Relaxed surfaces of NaBiO3 (R-3)

Miller indices refer to the conventional cell with roughly a = 5.6 Å, c = 15.9 Å. A slab's termination, or an adsorbate's site, needn't be the most stable one. Unless it was free, the lattice is the bulk crystal's, which may come from another functional.

A (0001) slab (6 Bi, 6 Na and 18 O atoms), relaxed in r2SCAN:
30
Lattice="5.5867 0 0 -2.7934 4.8383 0 0 0 29.8327" pbc="T T F"
Na 0 0 7.68
O 2.12 0.036 8.407
O 4.496 1.817 8.407
O 1.765 2.985 8.407
Bi 0 3.226 9.503
Bi 2.793 1.613 9.669
O 1.011 1.849 10.777
O -1.697 3.038 10.777
O 0.686 4.789 10.777
Na 0 0 11.822
Na 0 3.226 12.722
O 1.664 0.175 13.732
O 4.603 1.354 13.732
O 2.113 3.31 13.732
Bi 2.793 1.613 14.753
Bi 0 0 15.08
O 3.777 0.259 16.101
O 1.129 1.438 16.101
O 3.474 3.141 16.101
Na 0 3.226 17.111
Na 2.793 1.613 18.01
O -0.686 1.662 19.056
O 1.697 3.413 19.056
O -1.011 4.602 19.056
Bi 0 0 20.164
Bi 0 3.226 20.33
O 0.674 1.577 21.425
O -1.765 3.466 21.425
O 1.091 4.634 21.425
Na 2.793 1.613 22.153
